Relaxed structures from a DFT study of Ti on W's site beside an adatom of H in free-standing monolayer 2H-WS2

They can include metastable forms and reference structures, such as a clean host or a free molecule. Learned potentials proposed many of the starting structures, and made any amorphous part.

A slab (HS72TiW35, charge +2, net moment 1 μB), relaxed in r2SCAN+rVV10:
109
Lattice="19.0199 0 0 -9.5099 16.4717 0 0 0 19" pbc="T T F"
S 3.172 1.83 7.33
S 6.345 1.831 7.319
S 9.507 1.831 7.314
S 12.671 1.832 7.322
S 15.843 1.834 7.327
S 0.006 1.873 7.34
S -1.591 4.606 7.317
S 1.595 4.608 7.318
S 4.76 4.579 7.32
S 7.925 4.575 7.317
S 11.091 4.574 7.315
S 14.256 4.58 7.316
S -3.172 7.328 7.313
S 0 7.334 7.315
S 3.173 7.33 7.316
S 6.34 7.317 7.316
S 9.507 7.317 7.316
S 12.679 7.319 7.312
S -4.749 10.059 7.314
S -1.581 10.067 7.313
S 1.584 10.067 7.315
S 4.749 10.057 7.318
S 7.923 10.056 7.324
S 11.095 10.055 7.317
S -6.316 12.789 7.317
S -3.158 12.803 7.315
S 0.001 12.809 7.314
S 3.162 12.805 7.322
S 6.313 12.779 7.318
S 9.511 12.801 7.328
S -7.883 15.539 7.341
S -4.721 15.547 7.318
S 4.715 15.548 7.317
S -1.575 15.553 7.315
S 1.574 15.554 7.317
S 7.907 15.545 7.438
Ti 0.072 0.04 8.878
W 6.359 0.001 8.883
W 9.508 0.001 8.882
W 12.657 0 8.888
W 15.752 0.012 8.894
W 4.754 2.744 8.883
W 7.928 2.745 8.882
W 11.086 2.746 8.882
W -1.589 2.789 8.882
W 1.594 2.794 8.884
W 14.261 2.751 8.884
W 0 5.509 8.881
W 3.182 5.505 8.883
W 6.342 5.492 8.882
W 9.508 5.489 8.88
W 12.675 5.494 8.879
W 15.838 5.503 8.88
W -1.585 8.243 8.879
W 1.586 8.243 8.881
W 4.756 8.232 8.883
W 7.922 8.226 8.883
W 11.096 8.228 8.88
W 14.264 8.234 8.879
W -3.163 10.976 8.88
W 0.001 10.981 8.881
W 3.165 10.973 8.884
W 6.329 10.96 8.889
W 9.514 10.973 8.886
W 12.686 10.963 8.881
W 7.887 13.634 8.895
W -7.888 13.699 8.884
W -4.739 13.716 8.882
W -1.578 13.722 8.881
W 1.576 13.724 8.883
W 4.743 13.719 8.889
W -6.292 16.454 8.885
S 7.899 15.541 10.348
S 3.174 1.832 10.439
S 6.347 1.831 10.446
S 9.507 1.832 10.449
S 12.667 1.838 10.447
S 15.839 1.849 10.446
S 0.005 1.877 10.428
S -1.592 4.608 10.445
S 1.593 4.61 10.447
S 4.76 4.58 10.446
S 7.927 4.575 10.446
S 11.091 4.576 10.445
S 14.255 4.586 10.445
S -3.173 7.329 10.445
S -0.001 7.335 10.446
S 3.171 7.33 10.448
S 6.34 7.315 10.45
S 9.51 7.315 10.446
S 12.68 7.319 10.445
S 7.926 10.049 10.448
S -4.748 10.058 10.445
S -1.582 10.067 10.447
S 1.581 10.066 10.449
S 11.1 10.051 10.446
S -6.314 12.787 10.446
S -3.157 12.801 10.446
S -0.001 12.807 10.448
S 3.156 12.803 10.448
S 9.521 12.792 10.448
S -7.881 15.536 10.429
S -4.719 15.545 10.448
S -1.575 15.552 10.448
S 4.744 10.052 10.452
S 6.304 12.772 10.465
S 4.703 15.544 10.465
S 1.568 15.553 10.451
H 7.727 15.442 11.688

A slab (HS72TiW35, charge +2, net moment 3 μB), relaxed in r2SCAN+rVV10:
109
Lattice="19.0199 0 0 -9.5099 16.4717 0 0 0 19" pbc="T T F"
S 3.169 1.829 7.328
S 6.345 1.832 7.316
S 9.509 1.83 7.313
S 12.672 1.831 7.322
S 15.847 1.835 7.328
S 0.006 1.871 7.338
S -1.592 4.603 7.313
S 1.593 4.606 7.312
S 4.76 4.577 7.316
S 7.924 4.574 7.314
S 11.091 4.575 7.314
S 14.257 4.578 7.316
S -3.173 7.327 7.312
S 0.001 7.331 7.314
S 3.172 7.327 7.313
S 6.34 7.318 7.313
S 9.508 7.317 7.315
S 12.677 7.318 7.31
S -4.75 10.059 7.313
S -1.583 10.066 7.31
S 1.584 10.067 7.313
S 4.751 10.057 7.318
S 7.923 10.057 7.322
S 11.094 10.057 7.316
S -6.319 12.79 7.313
S -3.16 12.805 7.314
S 0.001 12.808 7.312
S 3.162 12.806 7.322
S 6.315 12.783 7.316
S 9.513 12.805 7.328
S -7.886 15.54 7.338
S -4.724 15.547 7.312
S 4.719 15.548 7.316
S -1.578 15.553 7.313
S 1.576 15.556 7.318
S 7.907 15.546 7.431
Ti 0.076 0.043 8.889
W 6.355 0.001 8.88
W 9.506 0.001 8.881
W 12.661 -0.001 8.889
W 15.754 0.01 8.896
W 4.755 2.744 8.881
W 7.929 2.744 8.88
W 11.086 2.746 8.882
W -1.59 2.792 8.884
W 1.594 2.796 8.884
W 14.26 2.751 8.885
W 0 5.504 8.88
W 3.179 5.502 8.88
W 6.342 5.493 8.88
W 9.507 5.488 8.879
W 12.675 5.494 8.879
W 15.84 5.501 8.879
W -1.586 8.242 8.878
W 1.586 8.243 8.879
W 4.755 8.231 8.881
W 7.922 8.226 8.882
W 11.097 8.228 8.879
W 14.262 8.233 8.877
W -3.164 10.976 8.878
W -0.001 10.98 8.879
W 3.164 10.973 8.883
W 6.331 10.964 8.89
W 9.513 10.973 8.886
W 12.685 10.966 8.88
W 7.887 13.637 8.896
W -7.886 13.697 8.885
W -4.743 13.718 8.881
W -1.578 13.722 8.879
W 1.576 13.724 8.883
W 4.745 13.72 8.89
W -6.29 16.453 8.885
S 3.173 1.831 10.439
S 6.346 1.832 10.445
S 9.506 1.831 10.448
S 12.666 1.837 10.449
S 0.007 1.881 10.437
S 15.843 1.851 10.448
S -1.592 4.609 10.449
S 4.761 4.578 10.445
S 7.925 4.574 10.444
S 11.091 4.577 10.444
S 14.256 4.585 10.446
S -3.173 7.329 10.443
S -0.001 7.332 10.444
S 3.17 7.327 10.447
S 6.339 7.316 10.449
S 9.51 7.315 10.445
S 12.679 7.319 10.446
S 7.925 10.049 10.449
S -4.748 10.058 10.444
S -1.583 10.066 10.446
S 1.58 10.066 10.448
S 11.1 10.052 10.446
S -6.314 12.787 10.45
S -3.159 12.803 10.444
S -0.002 12.806 10.448
S 3.155 12.802 10.448
S 9.525 12.794 10.449
S -7.876 15.536 10.437
S 7.901 15.542 10.351
S -1.579 15.552 10.447
S 1.593 4.61 10.45
S 4.745 10.051 10.451
S 6.305 12.774 10.469
S -4.719 15.545 10.451
S 4.706 15.544 10.469
S 1.568 15.554 10.45
H 7.721 15.437 11.69

A slab (HS72TiW35, charge +2, net moment 1 μB), relaxed in r2SCAN+rVV10:
109
Lattice="19.0199 0 0 -9.5099 16.4717 0 0 0 19" pbc="T T F"
S 9.511 1.829 7.737
S 12.681 1.83 7.738
S -1.585 4.604 7.739
S 1.597 4.59 7.746
S 4.762 4.575 7.745
S 7.929 4.574 7.738
S 11.098 4.574 7.737
S 14.266 4.575 7.738
S -3.17 7.33 7.738
S 0.003 7.331 7.737
S 3.174 7.326 7.736
S 6.344 7.319 7.737
S 9.514 7.318 7.738
S 12.681 7.32 7.737
S -4.752 10.066 7.744
S -1.587 10.071 7.74
S 1.582 10.068 7.736
S 4.752 10.06 7.736
S 7.929 10.061 7.746
S -0.005 12.81 7.74
S 3.162 12.804 7.738
S 6.334 12.794 7.747
S 4.731 15.542 7.74
S -1.583 15.554 7.744
S 1.577 15.552 7.738
S 0.004 1.846 7.779
S 3.179 1.822 7.771
S 6.345 1.83 7.751
S 15.864 1.822 7.754
S 11.098 10.061 7.752
S -6.337 12.805 7.773
S -3.175 12.814 7.758
S 9.522 12.807 7.771
S -7.899 15.542 7.835
S 7.913 15.545 7.779
S -4.747 15.557 7.773
W 6.358 0.002 9.32
W 9.512 -0.001 9.304
W 12.668 0.003 9.302
W 4.765 2.749 9.32
W 7.936 2.749 9.306
W 11.094 2.742 9.3
W 14.277 2.738 9.301
W -1.583 2.795 9.307
W 1.592 2.769 9.32
W 0.008 5.504 9.304
W 3.182 5.506 9.306
W 6.345 5.491 9.303
W 9.515 5.488 9.301
W 12.683 5.493 9.3
W 15.841 5.499 9.301
W -4.753 8.234 9.304
W -1.583 8.245 9.302
W 1.586 8.241 9.301
W 4.758 8.234 9.301
W 7.927 8.231 9.303
W 11.097 8.225 9.306
W -6.332 10.965 9.32
W -3.168 10.977 9.312
W 0 10.981 9.304
W 3.166 10.978 9.301
W 6.332 10.963 9.306
W 9.512 10.97 9.32
W -4.748 13.723 9.332
W -1.58 13.727 9.312
W 1.578 13.72 9.303
W 4.747 13.712 9.305
W 7.909 13.709 9.32
W 6.298 16.445 9.308
Ti -9.482 16.455 9.309
W 3.216 0.024 9.356
W 11.096 13.675 9.357
S 6.36 1.84 10.877
S 9.517 1.831 10.869
S 12.679 1.831 10.863
S 15.856 1.827 10.856
S 0.002 1.875 10.856
S 3.189 1.859 10.895
S -1.588 4.61 10.868
S 1.595 4.605 10.872
S 4.766 4.59 10.872
S 7.933 4.578 10.868
S 11.099 4.573 10.863
S 14.264 4.576 10.863
S -3.169 7.327 10.865
S 0.003 7.334 10.867
S 3.173 7.331 10.868
S 6.342 7.319 10.867
S 9.512 7.313 10.868
S 12.683 7.314 10.869
S 7.917 10.049 10.872
S 11.097 10.044 10.877
S -4.744 10.052 10.878
S -1.58 10.066 10.871
S 1.584 10.067 10.867
S 4.748 10.058 10.868
S -6.315 12.767 10.899
S -3.157 12.804 10.881
S 0.003 12.807 10.871
S 3.16 12.802 10.867
S 6.32 12.788 10.873
S 9.494 12.78 10.896
S 4.724 15.542 10.868
S 7.887 15.533 10.857
S -4.703 15.557 10.899
S -1.567 15.554 10.878
S 1.58 15.553 10.866
S -7.746 15.454 11.032
H -8.943 16.147 11.264

A slab (HS72TiW35, net moment 1 μB), relaxed in r2SCAN+rVV10:
109
Lattice="19.0199 0 0 -9.5099 16.4717 0 0 0 19" pbc="T T F"
S 3.166 1.826 7.338
S 6.342 1.83 7.326
S 9.509 1.83 7.327
S 12.674 1.83 7.333
S 15.84 1.838 7.331
S 0.009 1.871 7.342
S -1.591 4.595 7.328
S 1.591 4.608 7.322
S 4.757 4.576 7.326
S 7.924 4.574 7.327
S 11.092 4.574 7.327
S 14.26 4.579 7.328
S -3.171 7.327 7.323
S 0 7.332 7.323
S 3.172 7.328 7.325
S 6.34 7.318 7.327
S 9.509 7.317 7.327
S 12.679 7.319 7.327
S -4.749 10.06 7.323
S -1.582 10.066 7.323
S 1.585 10.067 7.324
S 4.75 10.059 7.327
S 7.923 10.059 7.333
S 11.097 10.058 7.328
S -6.325 12.795 7.328
S -3.159 12.803 7.323
S 0.002 12.808 7.324
S 3.164 12.806 7.33
S 6.323 12.788 7.327
S 9.513 12.797 7.331
S -7.883 15.542 7.341
S -4.722 15.543 7.322
S -1.576 15.552 7.325
S 1.578 15.554 7.327
S 4.727 15.551 7.327
S 7.91 15.546 7.418
Ti 0.051 0.028 8.878
W 9.509 -0.001 8.891
W 15.775 0.022 8.898
W 4.754 2.743 8.889
W 7.925 2.743 8.89
W 11.089 2.747 8.892
W -1.593 2.767 8.891
W 1.587 2.795 8.889
W 14.26 2.752 8.895
W -3.175 5.504 8.889
W 0.001 5.509 8.888
W 3.177 5.503 8.889
W 6.339 5.489 8.89
W 9.509 5.489 8.89
W 12.676 5.491 8.89
W -4.753 8.236 8.888
W -1.585 8.24 8.888
W 1.585 8.242 8.889
W 4.755 8.234 8.891
W 7.924 8.228 8.892
W 11.094 8.23 8.89
W -6.329 10.968 8.889
W -3.165 10.977 8.888
W 0.001 10.98 8.888
W 3.166 10.975 8.891
W 6.328 10.966 8.896
W 9.514 10.972 8.895
W 7.908 13.649 8.898
W -7.91 13.706 8.891
W -4.738 13.716 8.888
W -1.579 13.721 8.889
W 1.579 13.724 8.892
W 4.745 13.719 8.894
W -6.295 16.447 8.889
W -3.155 16.47 8.889
W 3.152 16.467 8.897
S 3.166 1.827 10.44
S 0.008 1.872 10.434
S -1.589 4.597 10.45
S -6.322 12.795 10.45
S -7.883 15.541 10.435
S 7.906 15.544 10.352
S 6.341 1.829 10.451
S 9.506 1.83 10.454
S 12.67 1.834 10.456
S 15.841 1.85 10.459
S 1.59 4.609 10.455
S 4.756 4.575 10.452
S 7.924 4.573 10.452
S 11.092 4.576 10.454
S 14.261 4.585 10.454
S -3.17 7.328 10.454
S -0.001 7.333 10.453
S 3.17 7.327 10.453
S 6.339 7.316 10.454
S 9.51 7.316 10.454
S 12.68 7.32 10.452
S -4.748 10.06 10.454
S -1.583 10.066 10.452
S 1.582 10.066 10.454
S 4.746 10.054 10.458
S 7.924 10.054 10.456
S 11.102 10.056 10.453
S -3.159 12.803 10.453
S 0 12.807 10.454
S 3.16 12.804 10.455
S 6.315 12.782 10.466
S 9.524 12.792 10.459
S -4.722 15.543 10.455
S 4.718 15.547 10.466
S -1.578 15.551 10.453
S 1.571 15.552 10.458
H 7.678 15.414 11.678

A slab (HS72TiW35, net moment 1 μB), relaxed in r2SCAN+rVV10:
109
Lattice="19.0199 0 0 -9.5099 16.4717 0 0 0 19" pbc="T T F"
S 0 1.844 7.796
S 3.177 1.827 7.788
S 6.343 1.829 7.773
S 9.51 1.829 7.762
S 12.683 1.829 7.762
S 15.867 1.82 7.782
S -1.583 4.602 7.759
S 1.594 4.582 7.771
S 4.758 4.574 7.77
S 7.928 4.575 7.763
S 11.098 4.573 7.762
S 14.267 4.573 7.762
S -3.17 7.327 7.763
S 0.002 7.328 7.762
S 3.172 7.325 7.761
S 6.342 7.319 7.763
S 9.512 7.318 7.763
S 12.681 7.321 7.762
S -4.755 10.068 7.768
S -1.588 10.071 7.764
S 1.582 10.067 7.761
S 4.752 10.062 7.761
S 7.927 10.064 7.77
S 11.097 10.064 7.773
S -6.346 12.812 7.791
S -3.179 12.816 7.777
S -0.007 12.811 7.763
S 3.164 12.806 7.762
S 6.339 12.8 7.771
S 9.516 12.807 7.788
S -7.905 15.545 7.829
S 4.733 15.542 7.759
S 7.913 15.549 7.796
S -4.759 15.561 7.79
S -1.587 15.555 7.768
S 1.579 15.553 7.763
W 6.352 0.001 9.34
W 9.51 -0.001 9.327
W 12.672 -0.001 9.325
W 4.765 2.749 9.341
W 7.931 2.747 9.329
W 11.097 2.742 9.324
W 14.271 2.741 9.326
W -1.578 2.798 9.332
W 1.603 2.758 9.344
W -3.173 5.497 9.325
W 0.004 5.502 9.329
W 3.175 5.503 9.33
W 6.345 5.491 9.327
W 9.513 5.488 9.325
W 12.683 5.49 9.324
W -4.755 8.236 9.327
W -1.584 8.243 9.326
W 1.587 8.24 9.325
W 4.755 8.236 9.325
W 7.927 8.231 9.327
W 11.096 8.229 9.329
W -6.335 10.969 9.34
W -3.17 10.98 9.333
W -0.002 10.982 9.326
W 3.167 10.977 9.325
W 6.331 10.97 9.329
W 9.511 10.97 9.341
W -4.755 13.726 9.349
W -1.584 13.727 9.333
W 1.579 13.722 9.326
W 4.747 13.717 9.328
W 7.923 13.704 9.343
W 6.298 16.439 9.332
Ti -9.482 16.456 9.333
W 3.195 0.025 9.37
W 11.085 13.692 9.37
S 6.356 1.836 10.899
S 9.515 1.83 10.89
S 12.681 1.83 10.888
S 15.86 1.824 10.877
S -0.001 1.876 10.887
S 3.187 1.859 10.919
S -1.587 4.609 10.897
S 1.593 4.597 10.896
S 4.762 4.587 10.894
S 7.931 4.577 10.89
S 11.099 4.573 10.886
S 14.266 4.574 10.887
S -3.169 7.326 10.888
S 0.002 7.331 10.89
S 3.171 7.329 10.892
S 6.341 7.32 10.889
S 9.511 7.314 10.89
S 12.682 7.316 10.89
S 11.097 10.049 10.899
S -4.748 10.056 10.897
S -1.583 10.067 10.892
S 1.583 10.067 10.889
S 4.748 10.06 10.892
S 7.918 10.054 10.894
S -6.326 12.778 10.915
S -3.163 12.807 10.901
S 0 12.808 10.892
S 3.161 12.804 10.89
S 6.325 12.793 10.896
S 9.493 12.781 10.919
S 4.725 15.541 10.897
S 7.885 15.534 10.887
S -4.719 15.56 10.915
S -1.573 15.555 10.897
S 1.581 15.553 10.888
S -7.771 15.468 11.04
H -8.981 16.171 11.241

A slab (HS72TiW35, charge +1), relaxed in r2SCAN+rVV10:
109
Lattice="19.0199 0 0 -9.5099 16.4717 0 0 0 19" pbc="T T F"
S 3.179 1.834 7.329
S 6.345 1.829 7.326
S 9.506 1.83 7.325
S 12.672 1.831 7.332
S 15.844 1.834 7.335
S 0.002 1.872 7.341
S -1.589 4.605 7.325
S 1.594 4.595 7.329
S 4.758 4.579 7.326
S 7.925 4.575 7.323
S 11.091 4.573 7.325
S 14.257 4.579 7.324
S -3.172 7.326 7.323
S 0.001 7.332 7.322
S 3.171 7.327 7.322
S 6.339 7.316 7.325
S 9.507 7.317 7.325
S 12.679 7.319 7.322
S -4.75 10.06 7.323
S -1.582 10.067 7.322
S 1.583 10.065 7.324
S 4.747 10.056 7.327
S 7.923 10.057 7.332
S 11.095 10.056 7.325
S -6.315 12.791 7.325
S -3.159 12.805 7.322
S -0.001 12.809 7.324
S 3.161 12.805 7.332
S 6.311 12.778 7.323
S 9.511 12.803 7.336
S -7.887 15.536 7.342
S 4.713 15.547 7.324
S -4.732 15.553 7.329
S -1.578 15.553 7.322
S 1.573 15.554 7.327
S 7.911 15.547 7.444
W 3.198 0.002 8.891
W 9.506 0 8.891
W 15.751 0.009 8.899
Ti 0.093 0.053 8.888
W 4.76 2.747 8.89
W 7.925 2.747 8.889
W 11.086 2.745 8.891
W -1.588 2.788 8.89
W 1.6 2.766 8.891
W 14.262 2.753 8.893
W 0.003 5.509 8.889
W 3.177 5.506 8.889
W 6.342 5.488 8.889
W 9.508 5.489 8.888
W 12.674 5.493 8.888
W 15.839 5.5 8.888
W -4.755 8.234 8.887
W -1.585 8.242 8.887
W 1.586 8.238 8.889
W 4.754 8.231 8.891
W 7.921 8.227 8.891
W 11.095 8.228 8.888
W -3.164 10.976 8.887
W 0 10.98 8.889
W 3.164 10.973 8.892
W 6.327 10.961 8.897
W 9.516 10.973 8.893
W 12.684 10.966 8.888
W 7.883 13.634 8.899
W -7.887 13.699 8.89
W -4.738 13.718 8.889
W -1.582 13.724 8.889
W 1.576 13.723 8.892
W 4.744 13.719 8.897
W -3.152 16.468 8.889
W 3.147 16.469 8.897
S 7.907 15.545 10.341
S 0.002 1.878 10.444
S -7.882 15.533 10.443
S 3.182 1.836 10.453
S 6.345 1.829 10.452
S 9.504 1.831 10.455
S 12.668 1.837 10.455
S 15.842 1.847 10.453
S -1.589 4.607 10.452
S 1.594 4.598 10.45
S 4.758 4.579 10.452
S 7.926 4.575 10.454
S 11.091 4.576 10.453
S 14.256 4.585 10.454
S -3.172 7.327 10.451
S -0.001 7.332 10.454
S 3.17 7.326 10.457
S 6.339 7.314 10.455
S 9.509 7.315 10.453
S 12.68 7.319 10.452
S -4.749 10.059 10.452
S -1.583 10.066 10.453
S 1.58 10.063 10.455
S 4.743 10.051 10.459
S 7.926 10.051 10.455
S 11.1 10.052 10.454
S -6.313 12.79 10.453
S -3.16 12.803 10.454
S -0.004 12.807 10.456
S 3.156 12.802 10.456
S 6.304 12.773 10.474
S 9.521 12.796 10.452
S 4.705 15.544 10.474
S -4.73 15.552 10.45
S -1.579 15.552 10.457
S 1.566 15.552 10.459
H 7.721 15.435 11.678

A slab (HS72TiW35, charge +1, net moment 2 μB), relaxed in r2SCAN+rVV10:
109
Lattice="19.0199 0 0 -9.5099 16.4717 0 0 0 19" pbc="T T F"
S 3.18 1.835 7.328
S 6.345 1.829 7.326
S 9.506 1.831 7.325
S 12.673 1.832 7.333
S 15.845 1.833 7.336
S 0.001 1.872 7.34
S -1.588 4.604 7.325
S 1.594 4.594 7.329
S 4.757 4.579 7.326
S 7.926 4.575 7.323
S 11.091 4.573 7.325
S 14.257 4.58 7.325
S -3.171 7.326 7.323
S 0.001 7.332 7.322
S 3.172 7.327 7.322
S 6.34 7.316 7.325
S 9.507 7.317 7.325
S 12.679 7.319 7.323
S -4.75 10.061 7.323
S -1.581 10.067 7.322
S 1.584 10.065 7.324
S 4.748 10.056 7.327
S 7.924 10.058 7.332
S 11.096 10.056 7.325
S -6.315 12.792 7.324
S -3.16 12.805 7.322
S -0.001 12.809 7.324
S 3.162 12.806 7.332
S 6.312 12.779 7.322
S 9.511 12.804 7.336
S -7.888 15.535 7.341
S 4.715 15.548 7.323
S -4.734 15.554 7.329
S -1.578 15.553 7.322
S 1.574 15.554 7.327
S 7.912 15.548 7.441
W 3.196 0.003 8.892
W 9.506 0 8.891
W 15.751 0.009 8.899
Ti 0.092 0.052 8.891
W 4.76 2.748 8.89
W 7.925 2.747 8.889
W 11.087 2.745 8.891
W -1.586 2.788 8.891
W 1.6 2.764 8.892
W 14.262 2.754 8.894
W 0.002 5.509 8.889
W 3.177 5.506 8.889
W 6.343 5.488 8.889
W 9.509 5.489 8.889
W 12.675 5.493 8.889
W 15.84 5.5 8.889
W -4.755 8.235 8.887
W -1.585 8.242 8.887
W 1.586 8.238 8.889
W 4.754 8.231 8.891
W 7.922 8.228 8.891
W 11.096 8.229 8.888
W -3.164 10.977 8.887
W 0.001 10.981 8.889
W 3.164 10.973 8.892
W 6.328 10.962 8.897
W 9.517 10.973 8.893
W 12.684 10.967 8.889
W 7.883 13.635 8.899
W -7.886 13.701 8.891
W -4.738 13.718 8.889
W -1.582 13.725 8.889
W 1.576 13.724 8.892
W 4.745 13.72 8.897
W -3.152 16.468 8.889
W 3.148 16.469 8.898
S 7.907 15.545 10.343
S 0.002 1.879 10.446
S -7.881 15.532 10.446
S 3.182 1.836 10.454
S 6.345 1.829 10.452
S 9.504 1.832 10.455
S 12.669 1.837 10.456
S 15.843 1.846 10.454
S -1.588 4.607 10.454
S 1.594 4.597 10.45
S 4.758 4.58 10.453
S 7.926 4.575 10.454
S 11.091 4.576 10.453
S 14.257 4.586 10.455
S -3.171 7.327 10.452
S -0.001 7.332 10.454
S 3.17 7.326 10.457
S 6.339 7.314 10.455
S 9.509 7.316 10.453
S 12.68 7.32 10.453
S -4.749 10.06 10.452
S -1.582 10.066 10.454
S 1.58 10.063 10.456
S 4.743 10.051 10.459
S 7.926 10.052 10.455
S 11.1 10.052 10.454
S -6.313 12.79 10.454
S -3.16 12.804 10.454
S -0.004 12.807 10.456
S 3.157 12.803 10.456
S 6.305 12.774 10.475
S 9.521 12.796 10.453
S 4.706 15.544 10.474
S -4.731 15.552 10.451
S -1.579 15.553 10.457
S 1.567 15.552 10.459
H 7.714 15.431 11.678

A slab (HS72TiW35, charge +1), relaxed in r2SCAN+rVV10:
109
Lattice="19.0199 0 0 -9.5099 16.4717 0 0 0 19" pbc="T T F"
S 9.509 1.829 7.743
S 12.683 1.832 7.744
S -1.583 4.612 7.74
S 7.929 4.576 7.744
S 11.1 4.573 7.744
S 14.266 4.572 7.744
S -3.169 7.329 7.746
S 0.002 7.331 7.744
S 3.173 7.329 7.741
S 6.345 7.318 7.745
S 9.511 7.317 7.743
S 12.681 7.322 7.743
S -4.755 10.067 7.749
S -1.588 10.074 7.745
S 1.583 10.067 7.743
S 4.75 10.059 7.741
S -0.009 12.81 7.745
S 3.162 12.805 7.744
S 4.724 15.537 7.74
S -1.585 15.556 7.749
S 1.578 15.552 7.745
S -0.001 1.846 7.791
S 3.182 1.83 7.771
S 6.347 1.829 7.755
S 15.875 1.816 7.767
S 1.599 4.585 7.755
S 4.759 4.575 7.753
S 7.928 10.063 7.752
S 11.1 10.061 7.754
S -6.345 12.812 7.778
S -3.176 12.815 7.76
S 6.339 12.795 7.754
S 9.516 12.802 7.77
S -7.9 15.543 7.818
S -4.758 15.561 7.778
S 7.911 15.551 7.79
W 6.354 0.002 9.324
W 9.511 -0.001 9.309
W 12.671 0.005 9.307
W 4.771 2.748 9.325
W 11.094 2.74 9.306
W 14.281 2.736 9.308
W -1.574 2.816 9.314
W 1.6 2.757 9.327
W 7.933 2.752 9.311
W 0.009 5.504 9.311
W 3.178 5.512 9.312
W 6.345 5.49 9.309
W 9.516 5.487 9.307
W 12.684 5.494 9.306
W 15.842 5.496 9.307
W -4.753 8.235 9.309
W -1.583 8.248 9.308
W 1.586 8.239 9.307
W 4.758 8.235 9.307
W 7.928 8.233 9.309
W 11.094 8.226 9.311
W -6.334 10.968 9.323
W -3.171 10.979 9.316
W 0 10.981 9.309
W 3.168 10.979 9.307
W 6.326 10.964 9.311
W 9.516 10.966 9.324
W -4.748 13.723 9.333
W -1.584 13.729 9.316
W 1.575 13.719 9.308
W 4.748 13.713 9.31
W 7.922 13.708 9.326
Ti -9.46 16.443 9.322
W 6.285 16.427 9.314
W 3.195 0.035 9.356
W 11.077 13.687 9.355
S 6.361 1.837 10.883
S 9.515 1.83 10.873
S 12.682 1.833 10.869
S 15.868 1.82 10.855
S -0.003 1.877 10.862
S 3.192 1.864 10.904
S -1.586 4.62 10.88
S 1.598 4.601 10.877
S 4.763 4.589 10.876
S 7.933 4.58 10.873
S 11.101 4.572 10.868
S 14.264 4.573 10.869
S -3.168 7.327 10.87
S 0.002 7.335 10.873
S 3.173 7.334 10.876
S 6.344 7.319 10.871
S 9.51 7.313 10.873
S 12.682 7.317 10.873
S 11.1 10.045 10.883
S -4.748 10.055 10.882
S -1.582 10.07 10.876
S 1.585 10.067 10.872
S 4.746 10.058 10.875
S 7.917 10.053 10.876
S -6.325 12.776 10.896
S -3.16 12.806 10.885
S -0.001 12.807 10.876
S 3.159 12.804 10.872
S 6.325 12.788 10.876
S 9.492 12.775 10.903
S 4.717 15.536 10.88
S 7.883 15.536 10.861
S -4.716 15.561 10.896
S -1.571 15.557 10.882
S 1.581 15.552 10.869
S -7.759 15.461 11.028
H -8.959 16.156 11.26

A slab (HS72TiW35, charge +1, net moment 2 μB), relaxed in HSE06:
109
Lattice="18.9535 0 0 -9.4768 16.4142 0 0 0 19" pbc="T T F"
S 3.17 1.83 7.332
S 6.323 1.824 7.332
S 9.473 1.825 7.331
S 12.628 1.826 7.338
S 15.791 1.827 7.346
S 0 1.867 7.347
S -1.583 4.591 7.329
S 1.589 4.575 7.335
S 4.741 4.563 7.332
S 7.898 4.559 7.329
S 11.052 4.558 7.331
S 14.208 4.565 7.33
S -3.16 7.301 7.329
S 0.002 7.304 7.329
S 3.16 7.3 7.328
S 6.317 7.291 7.331
S 9.474 7.292 7.331
S 12.635 7.294 7.328
S -4.734 10.026 7.329
S -1.576 10.032 7.328
S 1.578 10.03 7.33
S 4.731 10.021 7.334
S 7.895 10.023 7.338
S 11.057 10.021 7.33
S -6.292 12.747 7.328
S 6.288 12.735 7.329
S -3.15 12.763 7.329
S -0.001 12.765 7.33
S 3.15 12.761 7.34
S 9.478 12.761 7.346
S -7.86 15.481 7.347
S -4.72 15.502 7.335
S -1.574 15.5 7.328
S 1.567 15.501 7.334
S 4.696 15.493 7.329
S 7.889 15.497 7.457
W 3.184 0.01 8.895
W 9.471 0.001 8.892
W 15.69 0.006 8.904
Ti 0.108 0.062 8.898
W 4.744 2.739 8.892
W 7.898 2.738 8.89
W 11.048 2.736 8.892
W 14.21 2.747 8.895
W -1.58 2.788 8.894
W 1.6 2.751 8.895
W 0.002 5.487 8.891
W 3.165 5.485 8.891
W 6.321 5.47 8.89
W 9.475 5.47 8.889
W 12.631 5.474 8.889
W 15.785 5.481 8.89
W -4.739 8.206 8.888
W -1.579 8.213 8.889
W 1.581 8.209 8.89
W 4.737 8.201 8.892
W 7.894 8.199 8.892
W 11.057 8.201 8.889
W -3.153 10.94 8.889
W 0 10.942 8.89
W 3.153 10.934 8.894
W 6.305 10.924 8.899
W 9.484 10.932 8.895
W 12.639 10.929 8.89
W 7.85 13.584 8.904
W -7.851 13.651 8.894
W -4.724 13.671 8.891
W -1.577 13.678 8.89
W 1.569 13.677 8.894
W 4.728 13.672 8.901
W -3.143 16.412 8.891
W 3.137 16.412 8.9
S 7.882 15.493 10.339
S 6.324 1.824 10.45
S 15.787 1.843 10.449
S 0.001 1.877 10.448
S 1.589 4.579 10.449
S 4.742 4.564 10.45
S 11.052 4.561 10.449
S -3.161 7.303 10.448
S 9.476 7.29 10.449
S 12.635 7.295 10.449
S -4.732 10.025 10.448
S 9.489 12.751 10.449
S -7.851 15.476 10.448
S -4.716 15.501 10.449
S 3.174 1.832 10.455
S 9.471 1.826 10.452
S 12.623 1.832 10.453
S -1.584 4.596 10.455
S 7.898 4.56 10.45
S 14.206 4.571 10.452
S 0 7.306 10.451
S 3.159 7.3 10.454
S 6.317 7.289 10.452
S -1.578 10.031 10.45
S 1.574 10.028 10.452
S 4.726 10.014 10.456
S 7.898 10.016 10.453
S 11.062 10.017 10.452
S -6.288 12.744 10.455
S 6.28 12.726 10.476
S -3.149 12.761 10.451
S -0.005 12.763 10.452
S 3.144 12.757 10.453
S -1.575 15.499 10.454
S 1.559 15.499 10.456
S 4.685 15.489 10.476
H 7.7 15.385 11.672
